Relaxed structures: Im-3m Li(100) on P4/nmm InBi(001)

2 cells of Li(100) on 1 of InBi(001), with [011] along [100]; the film is strained by −0.9% and −0.9% in the plane and +1.8% along its normal. The learned potential PET-MAD placed the film on the substrate, for up to three pairs of terminations. DFT then relaxed up to 6 Å on each side of the interface, with the rest of the substrate held and the rest of the film rigid, and the same atoms of each slab alone.

The interface (6 Bi, 6 In and 14 Li atoms), relaxed in r2SCAN+rVV10:
26
Lattice="4.8673 0 0 0 4.8673 0 0 0 40.32" pbc="T T F"
Bi 0.013 2.441 7.261
In 2.447 2.437 9.048
In 0.002 0.005 9.05
Bi 2.433 0.004 10.933
Bi 0 2.434 12.257
In 0 0 14.154
In 2.434 2.434 14.154
Bi 2.434 0 16.051
Bi 4.856 2.429 17.412
In 2.421 2.428 19.203
In 4.856 4.862 19.203
Bi 2.421 4.861 21.152
Li 2.418 2.426 22.605
Li 4.854 4.857 22.605
Li 2.419 4.857 24.281
Li 4.851 2.422 24.525
Li 2.418 2.421 26.177
Li 4.852 4.855 26.177
Li 4.853 2.42 28.121
Li 2.419 4.854 28.121
Li 2.416 2.423 29.834
Li 4.85 4.857 29.834
Li 4.849 2.428 31.549
Li 2.415 4.862 31.549
Li 2.412 2.43 33.429
Li 4.845 4.864 33.429

The slab of P4/nmm InBi(001) alone (6 Bi and 6 In atoms), relaxed in r2SCAN+rVV10:
12
Lattice="4.8673 0 0 0 4.8673 0 0 0 26.88" pbc="T T F"
Bi 0.013 2.441 6.549
In 0.002 0.005 8.338
In 2.447 2.437 8.335
Bi 2.433 0.004 10.221
Bi 0 2.434 11.545
In 0 0 13.442
In 2.434 2.434 13.442
Bi 2.434 0 15.339
Bi 4.856 2.433 16.591
In 4.853 0.001 18.53
In 2.42 2.436 18.53
Bi 2.42 0.002 20.346

The strained slab of Im-3m Li(100) alone (14 Li atoms), relaxed in r2SCAN+rVV10:
14
Lattice="4.8673 0 0 0 4.8673 0 0 0 24" pbc="T T F"
Li 2.43 2.422 6.523
Li 4.863 4.856 6.522
Li 4.865 2.42 8.396
Li 2.431 4.855 8.395
Li 2.432 2.418 10.175
Li 4.865 4.852 10.175
Li 4.866 2.416 11.976
Li 2.433 4.85 11.976
Li 2.43 2.419 13.689
Li 4.863 4.853 13.689
Li 4.862 2.424 15.404
Li 2.429 4.858 15.404
Li 2.425 2.426 17.285
Li 4.859 4.86 17.285
